Relaxed structures: In0.125Al0.875N/Al0.3125Ga0.6875N on In0.125Ga0.875N(0001)

Each layer is strained to the substrate's lattice, and an alloy is one quasirandom cell.

Bulk Al0.3125Ga0.6875N, strained in its (0001) plane (5 Al, 11 Ga and 16 N atoms), relaxed in r2SCAN+rVV10:
32
Lattice="6.454 0 0 -3.227 5.5893 0 0 0 10.1316" pbc="T T T"
N 1.574 0.915 0.689
N 4.88 0.911 0.684
N 0.003 3.722 0.71
N 3.224 3.766 0.699
Al -1.612 4.658 1.243
Al -0.003 1.862 1.257
Ga 3.229 1.859 1.255
Al 1.612 4.661 1.255
N -1.611 4.66 3.136
N -0.038 1.842 3.152
N 3.261 1.84 3.21
N 1.61 4.702 3.156
Ga 1.604 0.931 3.769
Al 4.848 0.93 3.768
Ga 0 3.724 3.759
Ga 3.226 3.733 3.757
N 1.577 0.951 5.73
N 4.88 0.951 5.675
N 0.001 3.685 5.721
N 3.228 3.729 5.709
Al -0.005 1.861 6.299
Ga 3.234 1.859 6.298
Ga -1.61 4.657 6.311
Ga 1.612 4.664 6.3
N -0.002 1.865 8.202
N 3.229 1.862 8.262
N -1.61 4.656 8.266
N 1.611 4.658 8.257
Ga 1.605 0.936 8.856
Ga 4.849 0.933 8.858
Ga 0.002 3.718 8.867
Ga 3.225 3.728 8.867

A superlattice of the two layers (29 Al, 15 Ga, 4 In and 48 N atoms), relaxed in r2SCAN:
96
Lattice="6.454 0 0 -3.227 5.5893 0 0 0 30.1967" pbc="T T T"
N 4.702 0.866 0.539
N 1.752 0.866 0.597
N -0.001 3.886 0.639
N 3.227 3.725 0.664
In -0.007 1.846 1.187
Al 3.234 1.851 1.216
Al -1.626 4.684 1.2
Al 1.625 4.691 1.188
N -1.743 4.748 3.092
N 1.746 4.753 3.084
N 3.232 1.864 3.162
N 0 1.722 3.313
Al 3.228 3.749 3.713
Al 1.619 0.922 3.777
Al 4.839 0.923 3.783
In 0.004 3.769 3.763
N 3.226 3.73 5.637
N 1.625 0.918 5.689
N 4.83 0.917 5.692
N 0.001 3.728 5.893
Al 3.227 1.87 6.224
Al 0.001 1.84 6.275
Al -1.635 4.658 6.28
Al 1.635 4.658 6.283
N 3.227 1.88 8.111
N 0 1.85 8.185
N -1.64 4.66 8.159
N 1.64 4.66 8.161
Al 1.642 0.926 8.686
Al 4.812 0.927 8.685
Al 3.227 3.719 8.725
Al -0.001 3.753 8.67
N 1.757 0.87 10.556
N 4.697 0.871 10.556
N 3.227 3.715 10.626
N -0.001 3.882 10.576
In 0 1.852 11.166
Al 3.227 1.853 11.212
Al -1.621 4.681 11.163
Al 1.621 4.681 11.16
N -1.743 4.742 13.062
N 1.744 4.742 13.057
N 3.226 1.863 13.154
N 0 1.721 13.289
Al 3.226 3.748 13.7
In 0.002 3.767 13.749
Al 1.616 0.915 13.757
Al 4.838 0.914 13.753
N 3.224 3.765 15.636
N 1.591 0.89 15.667
N 4.861 0.887 15.66
N 0.002 3.721 15.881
Ga 3.229 1.855 16.242
Al -0.004 1.829 16.254
Al -1.628 4.654 16.282
Al 1.627 4.657 16.29
N -0.039 1.817 18.156
N 3.261 1.835 18.208
N -1.63 4.655 18.166
N 1.625 4.697 18.184
Ga -0.001 3.71 18.734
Ga 1.604 0.926 18.776
Al 4.847 0.924 18.775
Ga 3.223 3.72 18.782
N 1.577 0.948 20.737
N 4.876 0.949 20.682
N 0 3.679 20.711
N 3.226 3.721 20.73
Al -0.006 1.86 21.292
Ga 3.232 1.851 21.304
Ga -1.606 4.652 21.303
Ga 1.604 4.659 21.293
N -0.003 1.865 23.197
N 3.229 1.858 23.268
N -1.607 4.656 23.263
N 1.607 4.659 23.254
Ga 1.601 0.935 23.848
Ga 3.225 3.73 23.845
Ga 4.853 0.933 23.851
Ga 0.002 3.715 23.858
N 1.57 0.919 25.816
N 4.885 0.915 25.813
N 0.003 3.721 25.836
N 3.225 3.773 25.804
Ga 3.23 1.872 26.347
Al -1.616 4.657 26.348
Al -0.002 1.867 26.389
Al 1.616 4.66 26.358
N -1.62 4.656 28.237
N -0.036 1.851 28.305
N 3.263 1.859 28.29
N 1.62 4.698 28.255
Ga 1.638 0.925 28.852
Al 4.819 0.923 28.852
Ga 3.226 3.731 28.881
Ga 0.001 3.759 28.867

A superlattice of the two layers (28 Al, 17 Ga, 3 In and 48 N atoms), relaxed in r2SCAN:
96
Lattice="6.454 0 0 -3.227 5.5893 0 0 0 30.1967" pbc="T T T"
N -0.003 1.708 0.582
N -1.744 4.736 0.649
N 1.744 4.739 0.642
N 3.229 1.862 0.712
Al 1.593 0.931 1.241
Al 4.86 0.931 1.246
In 0.002 3.716 1.229
Al 3.226 3.742 1.244
N 1.602 0.94 3.162
N 4.85 0.939 3.165
N 3.226 3.736 3.152
N 0 3.728 3.369
Al 3.226 1.874 3.703
Al 0 1.854 3.791
Al -1.634 4.67 3.76
Al 1.633 4.669 3.762
N 3.226 1.88 5.597
N -1.636 4.669 5.644
N 1.635 4.669 5.646
N 0 1.858 5.693
Al 1.644 0.931 6.183
Al 4.809 0.931 6.183
Al 3.227 3.726 6.207
Al -0.001 3.764 6.17
N 1.758 0.874 8.054
N 4.696 0.874 8.054
N 3.227 3.72 8.114
N 0 3.888 8.077
In 0 1.854 8.666
Al 3.227 1.859 8.708
Al -1.623 4.685 8.664
Al 1.623 4.685 8.661
N 3.227 1.867 10.649
N -1.745 4.746 10.564
N 1.747 4.746 10.56
N 0.001 1.721 10.793
Al 3.227 3.748 11.206
In 0.002 3.77 11.242
Al 1.619 0.919 11.261
Al 4.836 0.918 11.257
N 3.225 3.725 13.143
N 1.628 0.913 13.174
N 4.825 0.911 13.167
N 0.002 3.724 13.369
Al -0.003 1.832 13.742
Al 3.23 1.855 13.726
Al -1.627 4.657 13.771
Al 1.627 4.661 13.779
N -0.037 1.817 15.642
N 3.263 1.837 15.636
N -1.628 4.657 15.652
N 1.626 4.698 15.669
Al 4.842 0.928 16.249
Ga 0 3.711 16.22
Ga 1.612 0.93 16.252
Ga 3.225 3.714 16.255
N 1.58 0.948 18.216
N 4.874 0.949 18.158
N 0 3.677 18.195
N 3.227 3.716 18.205
Al -0.006 1.857 18.772
Ga 3.233 1.851 18.789
Ga -1.608 4.65 18.784
Ga 1.607 4.657 18.773
N -0.003 1.859 20.68
N -1.611 4.65 20.746
N 1.61 4.653 20.736
N 3.229 1.855 20.753
Ga 1.602 0.928 21.331
Ga 4.851 0.926 21.333
Ga 0.002 3.713 21.339
Ga 3.225 3.724 21.341
N 1.572 0.909 23.299
N 4.882 0.906 23.295
N 0.003 3.717 23.317
N 3.224 3.764 23.308
Ga 3.229 1.854 23.847
Al -1.61 4.653 23.846
Al -0.003 1.86 23.859
Al 1.61 4.656 23.857
N -1.607 4.655 25.743
N -0.037 1.843 25.758
N 3.263 1.837 25.801
N 1.607 4.697 25.762
Ga 3.226 3.724 26.344
Ga 1.611 0.932 26.355
Al 4.844 0.93 26.356
Ga 0.001 3.72 26.375
N 1.586 0.956 28.313
N 4.872 0.956 28.259
N 3.228 3.717 28.295
N 0.001 3.685 28.362
Al -0.005 1.833 28.886
Ga 3.234 1.857 28.912
Ga -1.635 4.673 28.897
Ga 1.637 4.679 28.888
